Relaxed point defects in B12Si2Mg (Cm)

Each is one defect in a periodic cell, named by the atoms that it adds and removes. Nearby atoms may have rearranged, and its site needn't be the most stable one. Unless it was free, the lattice is the bulk crystal's, which may come from another functional.

B in place of one Mg atom (B97Mg7Si16, charge -1), loosely relaxed in r2SCAN:
120
Lattice="10.5514 0 -0.1628 0 -10.8886 0 2.4116 -5.4443 -9.9648" pbc="T T T"
B 9.397 -14.213 -9.976
B 9.397 -7.564 -9.973
B 4.147 -13.063 -9.93
B 4.146 -8.719 -9.932
B 7.948 -15.412 -9.828
B 7.946 -6.365 -9.827
B 2.713 -11.845 -9.727
B 2.714 -9.934 -9.727
B 3.44 -14.654 -9.213
B 11.883 -12.807 -9.207
B 8.779 -12.659 -9.246
B 8.779 -9.119 -9.244
B 11.884 -8.971 -9.202
B 3.442 -7.125 -9.214
B 6.591 -14.446 -9.085
B 6.587 -7.333 -9.088
B 3.791 -5.445 -8.95
B 12.315 -14.451 -8.812
B 12.318 -7.329 -8.812
B 7.065 -12.782 -8.726
B 7.063 -8.997 -8.725
B 8.225 -14.193 -8.461
B 8.224 -7.587 -8.459
B 2.942 -13.09 -8.363
B 2.946 -8.692 -8.363
Si 10.421 -12.058 -8.187
Si 10.415 -9.729 -8.182
Si 5.083 -15.186 -8.017
Si 5.087 -6.597 -8.021
Mg 9.324 -5.445 -7.686
Mg 3.733 -10.891 -7.56
Mg 8.41 -10.889 -7.585
Si 11.805 -6.584 -7.072
Si 11.802 -4.316 -7.065
Si 6.41 -12.065 -6.965
Si 6.407 -9.711 -6.96
B 8.584 -14.184 -6.675
B 8.583 -7.591 -6.674
B 3.286 -13.072 -6.576
B 3.288 -8.707 -6.576
B 9.754 -12.77 -6.424
B 9.752 -9.004 -6.423
B 4.448 -7.323 -6.301
B 4.446 -3.567 -6.302
B 10.238 -7.34 -6.07
B 10.238 -3.547 -6.067
B 4.914 -12.806 -5.942
B 8.04 -12.659 -5.894
B 8.04 -9.117 -5.893
B 4.915 -8.974 -5.939
B 2.764 -7.194 -5.785
B 2.762 -3.694 -5.784
B 8.873 -6.375 -5.303
B 8.873 -4.513 -5.305
B 3.583 -11.824 -5.202
B 3.583 -9.955 -5.201
B 7.418 -7.568 -5.162
B 7.416 -3.319 -5.165
B 2.142 -13.015 -5.068
B 2.143 -8.761 -5.068
B 10.86 -8.755 -5.053
B 10.859 -13.019 -5.049
B 5.579 -7.576 -4.956
B 5.578 -3.312 -4.961
B 9.396 -11.825 -4.911
B 9.397 -9.949 -4.914
B 4.108 -6.373 -4.807
B 4.11 -4.515 -4.808
B 10.241 -7.204 -4.328
B 10.24 -3.682 -4.327
B 8.057 -12.806 -4.171
B 4.958 -12.646 -4.217
B 4.957 -9.131 -4.215
B 8.06 -8.969 -4.17
B 2.778 -7.369 -4.073
B 2.777 -3.517 -4.07
B 8.522 -7.321 -3.797
B 8.519 -3.566 -3.796
B 3.244 -12.756 -3.7
B 3.243 -9.02 -3.697
B 9.682 -8.725 -3.547
B 9.678 -2.162 -3.544
B 4.396 -7.606 -3.44
B 4.398 -3.286 -3.443
Si 6.588 -12.051 -3.147
Si 6.589 -9.729 -3.146
Si 1.308 -6.598 -3.071
Si 1.304 -4.29 -3.068
Mg 10.539 -10.89 -2.813
Mg 9.814 -5.443 -2.758
Mg 4.56 -10.891 -2.599
Mg 5.189 -5.446 -2.649
Si 7.839 -6.618 -2.023
Si 7.839 -4.27 -2.018
Si 2.564 -9.725 -1.937
Si 2.564 -1.163 -1.938
B 9.998 -8.725 -1.759
B 9.996 -2.163 -1.754
B 4.709 -7.621 -1.636
B 4.711 -3.269 -1.638
B 5.887 -9.029 -1.382
B 5.888 -1.862 -1.383
B 0.598 -7.305 -1.325
B 0.595 -3.587 -1.323
B 1.06 -8.949 -0.973
B 6.332 -7.37 -1.008
B 9.461 -7.19 -0.952
B 6.333 -3.523 -1.005
B 1.06 -1.944 -0.971
B 9.461 -3.702 -0.949
B 4.179 -1.744 -0.851
B 4.178 -9.147 -0.849
B 10.232 -9.963 -0.391
B 10.232 -0.93 -0.387
B 4.994 -6.388 -0.261
B 4.995 -4.504 -0.262
B 8.814 -8.759 -0.209
B 8.814 -2.132 -0.203
B 3.55 -7.601 -0.128
B 3.551 -3.293 -0.131

B in place of one Mg atom (B97Mg7Si16, charge -3), loosely relaxed in r2SCAN:
120
Lattice="10.5514 0 -0.1628 0 -10.8886 0 2.4116 -5.4443 -9.9648" pbc="T T T"
B 9.396 -14.184 -10
B 9.398 -7.593 -9.996
B 4.119 -13.132 -9.893
B 4.119 -8.648 -9.899
B 7.97 -15.404 -9.821
B 7.969 -6.373 -9.823
B 2.714 -11.868 -9.734
B 2.715 -9.91 -9.733
B 8.788 -12.639 -9.265
B 8.786 -9.136 -9.261
B 3.392 -14.847 -9.232
B 11.9 -12.845 -9.203
B 11.9 -8.931 -9.201
B 3.398 -6.932 -9.238
B 6.619 -14.427 -9.08
B 6.62 -7.351 -9.086
B 12.3 -14.512 -8.861
B 12.305 -7.266 -8.861
B 7.076 -12.765 -8.736
B 7.072 -9.013 -8.735
B 4.048 -5.443 -8.731
B 8.256 -14.171 -8.481
B 8.258 -7.606 -8.482
B 2.977 -13.15 -8.397
B 2.978 -8.635 -8.398
Si 10.435 -12.049 -8.195
Si 10.435 -9.728 -8.192
Si 5.425 -6.526 -7.775
Si 5.441 -4.373 -7.766
Mg 9.219 -5.446 -7.66
Mg 3.622 -10.893 -7.588
Mg 8.432 -10.889 -7.575
Si 11.795 -6.567 -7.083
Si 11.793 -4.324 -7.082
Si 6.409 -12.058 -6.968
Si 6.408 -9.722 -6.966
B 8.591 -14.174 -6.687
B 8.591 -7.603 -6.686
B 3.297 -13.088 -6.602
B 3.299 -8.691 -6.604
B 9.752 -12.765 -6.428
B 9.748 -9.015 -6.425
B 4.458 -7.33 -6.286
B 4.456 -3.564 -6.281
B 10.241 -7.351 -6.076
B 10.241 -3.542 -6.072
B 4.917 -12.806 -5.935
B 8.036 -12.659 -5.901
B 8.034 -9.121 -5.899
B 4.918 -8.976 -5.933
B 2.763 -7.19 -5.803
B 2.76 -3.702 -5.801
B 8.868 -6.377 -5.324
B 8.869 -4.513 -5.323
B 3.571 -11.824 -5.228
B 3.572 -9.956 -5.228
B 7.414 -7.576 -5.166
B 7.413 -3.313 -5.167
B 2.142 -13.024 -5.076
B 10.855 -13.025 -5.055
B 2.142 -8.754 -5.079
B 10.856 -8.752 -5.057
B 9.4 -11.824 -4.903
B 9.4 -9.951 -4.902
B 5.569 -7.593 -4.932
B 5.568 -3.294 -4.934
B 4.112 -6.378 -4.795
B 4.112 -4.512 -4.792
B 10.236 -7.197 -4.333
B 10.235 -3.69 -4.332
B 8.054 -12.811 -4.18
B 4.945 -12.634 -4.211
B 4.945 -9.141 -4.209
B 8.054 -8.964 -4.177
B 2.771 -7.371 -4.085
B 2.772 -3.515 -4.081
B 8.522 -7.311 -3.811
B 8.52 -3.574 -3.809
B 3.237 -12.748 -3.705
B 3.236 -9.027 -3.704
B 9.672 -8.72 -3.552
B 9.673 -2.168 -3.551
B 4.385 -7.607 -3.434
B 4.386 -3.283 -3.434
Si 6.58 -12.045 -3.152
Si 6.579 -9.731 -3.148
Si 1.304 -6.604 -3.067
Si 1.304 -4.284 -3.065
Mg 10.486 -10.889 -2.74
Mg 9.842 -5.445 -2.67
Mg 4.555 -10.889 -2.577
Mg 5.184 -5.445 -2.644
Si 7.828 -6.615 -2.042
Si 7.829 -4.274 -2.038
Si 2.542 -9.728 -1.945
Si 2.544 -1.162 -1.947
B 9.957 -8.718 -1.776
B 9.958 -2.169 -1.776
B 4.687 -7.618 -1.638
B 4.692 -3.268 -1.641
B 5.873 -9.027 -1.386
B 5.876 -1.864 -1.387
B 0.61 -7.341 -1.313
B 0.607 -3.552 -1.312
B 1.01 -9.01 -0.961
B 6.318 -7.363 -1.027
B 9.453 -7.188 -0.959
B 9.454 -3.704 -0.959
B 6.319 -3.53 -1.025
B 1.011 -1.883 -0.961
B 4.164 -1.744 -0.85
B 4.163 -9.148 -0.847
B 10.115 -9.97 -0.469
B 10.116 -0.922 -0.47
B 4.967 -6.383 -0.283
B 4.967 -4.51 -0.283
B 8.787 -8.736 -0.248
B 8.789 -2.151 -0.247
B 3.529 -7.626 -0.117
B 3.53 -3.267 -0.121

B in place of one Mg atom (B97Mg7Si16, charge -2, atomic moments summing to 0.4 μB), loosely relaxed in r2SCAN:
120
Lattice="10.5514 0 -0.1628 0 -10.8886 0 2.4116 -5.4443 -9.9648" pbc="T T T"
B 9.397 -14.188 -10
B 9.399 -7.591 -9.998
B 4.122 -13.128 -9.891
B 4.122 -8.651 -9.894
B 7.963 -15.401 -9.833
B 7.963 -6.377 -9.834
B 2.708 -11.873 -9.745
B 2.71 -9.904 -9.744
B 8.789 -12.638 -9.265
B 8.789 -9.14 -9.261
B 3.396 -14.839 -9.234
B 11.901 -12.837 -9.201
B 11.903 -8.939 -9.198
B 3.401 -6.941 -9.238
B 6.619 -14.43 -9.081
B 6.62 -7.348 -9.085
B 12.295 -14.506 -8.861
B 12.299 -7.271 -8.86
B 4.071 -5.443 -8.76
B 7.074 -12.771 -8.733
B 7.073 -9.008 -8.732
B 8.256 -14.168 -8.485
B 8.257 -7.611 -8.485
B 2.976 -13.162 -8.402
B 2.98 -8.619 -8.403
Si 10.433 -12.049 -8.193
Si 10.435 -9.728 -8.188
Si 5.433 -6.524 -7.775
Si 5.441 -4.371 -7.764
Mg 9.194 -5.445 -7.656
Mg 3.643 -10.892 -7.594
Mg 8.433 -10.889 -7.571
Si 11.792 -6.566 -7.085
Si 11.791 -4.324 -7.083
Si 6.408 -12.057 -6.97
Si 6.408 -9.723 -6.966
B 8.589 -14.171 -6.684
B 8.588 -7.607 -6.683
B 3.298 -13.09 -6.599
B 3.3 -8.688 -6.6
B 9.754 -12.769 -6.427
B 9.753 -9.01 -6.426
B 4.463 -7.335 -6.286
B 4.463 -3.557 -6.284
B 10.237 -7.342 -6.075
B 10.238 -3.55 -6.072
B 4.915 -12.798 -5.936
B 8.036 -12.657 -5.9
B 8.036 -9.122 -5.898
B 4.916 -8.984 -5.933
B 2.761 -7.19 -5.804
B 2.76 -3.701 -5.802
B 8.869 -6.38 -5.313
B 8.869 -4.511 -5.312
B 3.571 -11.824 -5.218
B 3.572 -9.956 -5.217
B 7.411 -7.576 -5.165
B 7.41 -3.312 -5.166
B 2.14 -13.023 -5.079
B 10.857 -13.025 -5.054
B 2.139 -8.754 -5.079
B 10.857 -8.753 -5.056
B 9.398 -11.827 -4.91
B 9.398 -9.95 -4.911
B 5.57 -7.594 -4.928
B 5.569 -3.294 -4.93
B 4.109 -6.38 -4.804
B 4.109 -4.508 -4.804
B 10.235 -7.199 -4.331
B 10.234 -3.69 -4.329
B 8.052 -12.805 -4.179
B 4.943 -12.632 -4.211
B 4.943 -9.145 -4.208
B 8.054 -8.971 -4.176
B 2.771 -7.367 -4.084
B 2.773 -3.52 -4.081
B 8.517 -7.318 -3.809
B 8.515 -3.569 -3.807
B 3.231 -12.752 -3.705
B 3.23 -9.024 -3.702
B 9.672 -8.718 -3.554
B 9.67 -2.171 -3.552
B 4.383 -7.612 -3.435
B 4.386 -3.277 -3.438
Si 6.579 -12.044 -3.151
Si 6.579 -9.732 -3.148
Si 1.305 -6.605 -3.065
Si 1.305 -4.284 -3.062
Mg 10.485 -10.89 -2.741
Mg 5.187 -5.445 -2.655
Mg 9.838 -5.444 -2.677
Mg 4.556 -10.889 -2.573
Si 7.827 -6.615 -2.043
Si 7.829 -4.275 -2.039
Si 2.544 -9.728 -1.944
Si 2.543 -1.163 -1.946
B 9.955 -8.71 -1.772
B 9.953 -2.179 -1.77
B 4.687 -7.621 -1.635
B 4.692 -3.268 -1.638
B 5.876 -9.02 -1.389
B 5.878 -1.871 -1.391
B 0.616 -7.342 -1.313
B 0.615 -3.549 -1.311
B 1.006 -9.016 -0.964
B 6.317 -7.357 -1.026
B 9.452 -7.186 -0.958
B 9.454 -3.703 -0.955
B 6.32 -3.536 -1.024
B 1.006 -1.876 -0.964
B 4.163 -9.148 -0.846
B 4.164 -1.743 -0.848
B 10.124 -9.964 -0.458
B 10.125 -0.927 -0.457
B 8.786 -8.735 -0.251
B 4.973 -6.384 -0.273
B 4.975 -4.508 -0.274
B 8.788 -2.152 -0.25
B 3.531 -7.623 -0.116
B 3.532 -3.269 -0.119

B in place of one Si atom (B97Mg8Si15, charge -1), loosely relaxed in r2SCAN:
120
Lattice="10.5514 0 -0.1628 0 -10.8886 0 2.4116 -5.4443 -9.9648" pbc="T T T"
B 9.4 -14.201 -9.974
B 9.407 -7.577 -9.976
B 4.13 -13.01 -9.907
B 4.131 -8.776 -9.914
B 7.944 -15.394 -9.836
B 2.677 -11.819 -9.774
B 2.68 -9.968 -9.773
B 7.944 -6.383 -9.838
B 3.52 -14.574 -9.178
B 11.899 -12.801 -9.192
B 8.77 -12.656 -9.239
B 8.781 -9.137 -9.245
B 11.892 -8.992 -9.191
B 3.517 -7.218 -9.18
B 6.609 -14.401 -9.094
B 6.61 -7.379 -9.107
B 12.359 -14.453 -8.819
B 12.358 -7.336 -8.821
B 7.061 -9.038 -8.707
B 7.007 -12.737 -8.62
B 8.221 -14.175 -8.464
B 8.226 -7.616 -8.468
B 2.973 -13.042 -8.403
B 2.971 -8.76 -8.398
Si 10.417 -12.063 -8.184
Si 10.398 -9.735 -8.174
Si 5.148 -15.181 -8.102
Si 5.139 -6.605 -8.108
Mg 4.14 -11.007 -7.677
Mg 9.05 -5.443 -7.677
Mg 8.326 -10.993 -7.643
Mg 3.148 -5.443 -7.512
Si 11.69 -6.615 -7.058
B 6.476 -12.05 -6.987
Si 11.691 -4.258 -7.05
Si 6.427 -9.857 -6.92
B 8.542 -14.165 -6.679
B 8.554 -7.621 -6.668
B 3.357 -13.028 -6.616
B 3.304 -8.756 -6.606
B 9.699 -12.748 -6.43
B 9.734 -9.026 -6.416
B 4.503 -3.544 -6.357
B 4.476 -7.338 -6.35
B 5.088 -12.75 -6.05
B 10.177 -3.508 -6.054
B 7.894 -12.64 -5.958
B 4.931 -8.999 -5.962
B 10.184 -7.368 -6.044
B 8.023 -9.148 -5.888
B 2.764 -7.223 -5.824
B 2.786 -3.655 -5.834
B 8.85 -6.383 -5.298
B 8.851 -4.504 -5.305
B 3.636 -11.811 -5.247
B 3.593 -9.964 -5.223
B 7.405 -7.582 -5.166
B 7.4 -3.318 -5.181
B 2.16 -12.998 -5.11
B 10.839 -12.994 -5.069
B 2.138 -8.773 -5.091
B 10.848 -8.768 -5.049
B 5.579 -7.578 -4.973
B 5.596 -3.313 -4.986
B 9.363 -11.81 -4.924
B 9.383 -9.956 -4.906
B 4.124 -6.379 -4.841
B 4.134 -4.497 -4.847
B 4.987 -12.639 -4.272
B 10.227 -7.209 -4.317
B 10.226 -3.665 -4.327
B 8.031 -12.793 -4.208
B 4.956 -9.123 -4.228
B 8.051 -8.975 -4.163
B 2.779 -7.361 -4.102
B 2.794 -3.514 -4.108
B 8.507 -7.325 -3.794
B 8.501 -3.55 -3.808
B 3.268 -12.756 -3.745
B 3.24 -9.008 -3.713
B 9.655 -2.146 -3.556
B 9.672 -8.73 -3.537
B 4.395 -7.598 -3.455
B 4.42 -3.275 -3.479
Si 6.583 -12.042 -3.154
Si 6.576 -9.734 -3.142
Si 1.307 -6.598 -3.089
Si 1.306 -4.276 -3.1
Mg 10.504 -10.893 -2.759
Mg 5.218 -5.441 -2.654
Mg 9.827 -5.436 -2.697
Mg 4.555 -10.894 -2.639
Si 7.837 -6.61 -2.024
Si 7.836 -4.267 -2.036
Si 2.575 -1.175 -1.963
Si 2.571 -9.716 -1.943
B 9.995 -8.726 -1.736
B 4.725 -3.28 -1.655
B 9.986 -2.164 -1.738
B 4.71 -7.603 -1.632
B 5.888 -9.014 -1.385
B 5.897 -1.872 -1.392
B 0.619 -7.314 -1.324
B 0.616 -3.578 -1.328
B 6.329 -7.357 -0.998
B 9.458 -7.206 -0.954
B 9.457 -3.689 -0.956
B 6.342 -3.53 -1.008
B 4.177 -9.119 -0.852
B 1.067 -8.971 -0.94
B 1.066 -1.925 -0.948
B 4.18 -1.77 -0.866
B 10.285 -9.957 -0.36
B 10.283 -0.942 -0.359
B 5.004 -4.516 -0.266
B 8.833 -8.759 -0.217
B 4.991 -6.38 -0.241
B 8.834 -2.137 -0.218
B 3.552 -7.559 -0.107
B 3.557 -3.331 -0.136

One interstitial Mg atom (B192Mg17Si32, charge +2), relaxed in r2SCAN:
241
Lattice="6.7078 10.8886 4.8603 -6.7078 10.8886 -4.8603 -0.9795 0 14.9065" pbc="T T T"
Mg -6.019 10.889 -2.504
Si -2.702 6.618 -1.873
Si -2.702 15.159 -1.871
B -4.654 9.018 -1.241
B -4.653 12.76 -1.241
B -4.196 7.368 -0.858
Mg -2.565 10.889 -0.857
B -4.196 14.41 -0.857
B -1.088 3.686 -0.785
B -1.087 18.092 -0.786
B -0.265 0.933 -0.192
B -0.264 20.844 -0.192
B -1.669 8.753 -0.064
B -1.669 13.025 -0.063
B 0.271 4.517 0.2
B 0.266 6.376 0.2
B -3.565 8.762 0.153
B -3.565 13.016 0.155
B 0.266 15.402 0.2
B 0.271 17.261 0.2
B -5.006 9.96 0.288
B -5.006 11.817 0.288
B -1.064 3.532 0.937
B -4.154 7.211 0.877
B -1.067 7.354 0.939
B -1.067 14.423 0.94
B -4.155 14.567 0.878
B -1.065 18.245 0.936
B -0.609 1.883 1.313
B -0.594 9.002 1.324
B -0.593 12.776 1.324
B -0.61 19.894 1.313
B 0.556 3.293 1.572
B 0.552 7.598 1.574
B 0.553 14.179 1.573
B 0.555 18.484 1.572
B -4.722 8.736 1.662
B -4.723 13.042 1.662
Si -2.538 4.286 1.949
Si -2.538 17.492 1.948
Si -2.535 6.599 1.955
Si -2.535 15.179 1.957
Mg 1.403 5.46 2.35
Mg 1.403 16.318 2.35
Mg 0.732 10.889 2.443
Mg -3.941 10.889 2.583
Si 4.003 6.619 2.994
Si 4.002 15.159 2.995
Si -1.28 9.716 3.077
Si -1.279 12.061 3.076
B 0.878 3.283 3.372
B 0.876 7.604 3.375
B 0.877 14.174 3.375
B 0.877 18.495 3.372
B -4.398 8.716 3.466
B -4.399 13.061 3.467
B 2.056 9.017 3.624
B 2.057 12.761 3.625
B -3.219 7.31 3.712
B -3.22 14.468 3.712
B 2.503 7.362 4.006
B 2.504 14.416 4.006
B 0.347 1.751 4.148
B -2.771 8.965 4.094
B -2.771 12.813 4.093
B 0.346 20.026 4.149
B 0.341 9.125 4.154
B 0.342 12.652 4.153
B 1.179 4.505 4.749
B 1.179 17.273 4.748
B 1.174 6.374 4.75
B 4.994 8.762 4.8
B -4.105 9.947 4.848
B -4.105 11.831 4.848
B 4.994 13.016 4.801
B 1.174 15.403 4.751
B -0.278 3.307 4.88
B -0.281 7.567 4.883
B -0.28 14.211 4.882
B -0.278 18.471 4.881
B -5.558 8.756 4.969
B 3.163 8.765 4.998
B -5.558 13.022 4.97
B 3.163 13.013 5
B -2.114 3.307 5.085
B -2.111 7.561 5.085
B 1.7 9.956 5.132
B 1.7 11.821 5.132
B -2.111 14.216 5.084
B -2.115 18.47 5.087
B -3.574 6.368 5.223
B -3.573 15.409 5.223
B 2.547 7.206 5.732
B 2.545 14.572 5.733
B -2.731 9.119 5.818
B -2.73 12.659 5.818
B 0.367 1.908 5.878
B 0.368 8.973 5.875
B 0.367 12.804 5.874
B 0.368 19.87 5.878
B -4.908 7.351 5.961
B -4.908 14.426 5.961
B 0.83 3.557 6.253
B 0.829 7.323 6.25
B -4.451 9.001 6.339
B -4.45 12.777 6.339
B 0.828 14.454 6.251
B 0.831 18.22 6.253
B 1.988 8.731 6.505
B 1.987 13.046 6.505
B -3.287 7.595 6.593
B -3.286 14.183 6.592
Si -1.106 1.156 6.888
Si -1.105 9.73 6.885
Si -1.104 12.047 6.884
Si -1.107 20.621 6.889
Mg 2.879 10.889 7.198
Mg -2.462 5.445 7.394
Mg 2.154 5.446 7.361
Mg -3.125 10.889 7.431
Mg -2.462 16.333 7.394
Mg 2.154 16.332 7.361
Si 5.434 9.715 7.94
Si 5.435 12.063 7.939
Si 0.16 4.273 8.017
Si 0.158 6.616 8.01
Si 0.158 15.161 8.012
Si 0.16 17.504 8.015
Si -5.118 9.716 8.099
Si -5.118 12.061 8.098
B 2.319 8.729 8.301
B 2.318 13.049 8.302
B -2.966 7.601 8.394
B -2.965 14.176 8.394
B 3.489 7.321 8.568
B -1.8 9.01 8.634
B -1.799 12.767 8.635
B 3.489 14.457 8.568
B -1.78 1.878 8.65
B 3.936 8.977 8.95
B 3.935 12.801 8.949
B -1.337 3.531 9.031
B -1.336 7.365 9.027
B -1.335 14.413 9.028
B -1.338 18.248 9.03
B 1.774 3.692 9.101
B 1.774 7.204 9.09
B 1.773 14.573 9.091
B 1.775 18.085 9.1
B -3.498 9.13 9.169
B -3.497 12.648 9.168
B 2.61 9.954 9.687
B 2.61 11.823 9.687
B -2.672 4.514 9.773
B -2.669 6.378 9.77
B 1.178 8.75 9.809
B 1.178 13.028 9.81
B -2.668 15.399 9.77
B -2.672 17.263 9.773
B -4.119 7.575 9.904
B -4.119 14.203 9.903
B -0.678 2.128 10.026
B -0.722 8.757 10.03
B -0.722 13.02 10.031
B -0.678 19.65 10.025
B 3.129 6.383 10.082
B 3.13 15.395 10.083
B -2.139 9.962 10.157
B -2.139 11.815 10.157
B 3.973 9.14 10.687
Mg 0.274 10.888 10.681
B 3.975 12.638 10.686
B -1.298 3.684 10.757
B -1.299 7.209 10.762
B 1.795 7.363 10.822
B -6.59 9.112 10.83
B -6.589 12.665 10.829
B 1.796 14.415 10.823
B -1.301 14.569 10.763
B -1.296 18.094 10.756
B -3.453 8.978 10.897
B -3.453 12.799 10.896
B 2.261 9.009 11.208
B 2.262 12.769 11.208
B -3.017 3.566 11.274
B -3.011 7.324 11.27
B -3.012 14.453 11.27
B -3.016 18.212 11.274
B -1.855 2.159 11.532
B 3.421 7.604 11.454
B 3.422 14.173 11.454
B -1.854 19.619 11.531
B -1.851 8.743 11.559
B -1.852 13.035 11.56
Si 0.328 4.29 11.833
Si 0.327 6.603 11.837
Si 0.326 15.174 11.838
Si 0.329 17.487 11.832
Si -4.952 9.717 11.878
Si -4.951 12.061 11.877
Mg -1.687 5.442 12.384
Mg 3.625 10.889 12.437
Mg -1.687 16.336 12.384
Si 1.575 9.72 12.987
Si 1.576 12.058 12.986
B -1.534 2.163 13.338
B 3.744 7.602 13.257
B -1.514 8.739 13.308
B -1.515 13.039 13.309
B 3.745 14.175 13.256
B -1.534 19.614 13.337
B 4.927 9.011 13.51
B -0.355 3.577 13.592
B -0.356 7.315 13.596
B -0.357 14.463 13.596
B -0.354 18.201 13.592
B 0.093 1.92 13.967
B 0.082 8.978 13.974
B 3.213 9.118 14.035
B 3.215 12.66 14.035
B 0.082 12.801 13.973
B 0.094 19.858 13.967
B -2.061 7.206 14.112
B -2.063 14.572 14.113
B -1.223 9.958 14.716
B -1.223 11.819 14.715
B 2.581 7.569 14.766
B 2.581 14.209 14.765
B 0.757 3.326 14.962
B 0.747 7.577 14.965
B 4.57 9.956 15.02
B 4.57 11.822 15.02
B 0.747 14.2 14.964
B 0.757 18.451 14.963
B 0.133 9.125 15.71
B 0.135 12.653 15.709
B 3.232 8.974 15.759
B 3.231 12.804 15.758
Si 1.761 9.733 16.774
Si 1.762 12.045 16.773
Mg 5.686 10.889 17.173
